Relaxed surfaces of Li4HfTe4 (I-42m)

Miller indices refer to the conventional cell with roughly a = 6.4 Å, c = 12.7 Å. A slab's termination, or an adsorbate's site, needn't be the most stable one. Unless it was free, the lattice is the bulk crystal's, which may come from another functional.

A (001) slab (3 Hf, 12 Li and 12 Te atoms), relaxed in r2SCAN+rVV10:
27
Lattice="6.6154 0 0 0 6.6154 0 0 0 33.2374" pbc="T T F"
Te 1.741 1.741 8.725
Te 4.875 4.875 8.725
Li 0 0 9.98
Li 3.308 0 10.239
Li 0 3.308 10.239
Hf 3.308 3.308 10.245
Te 4.891 1.725 11.84
Te 1.725 4.891 11.84
Li 0 0 13.295
Li 3.308 3.308 13.664
Te 1.557 1.557 15.052
Te 5.058 5.058 15.052
Hf 0 0 16.619
Li 3.308 0 16.619
Li 0 3.308 16.619
Te 5.058 1.557 18.185
Te 1.557 5.058 18.185
Li 3.308 3.308 19.574
Li 0 0 19.943
Te 1.725 1.725 21.397
Te 4.891 4.891 21.397
Li 3.308 0 22.998
Li 0 3.308 22.998
Hf 3.308 3.308 22.992
Li 0 0 23.257
Te 4.875 1.741 24.512
Te 1.741 4.875 24.512
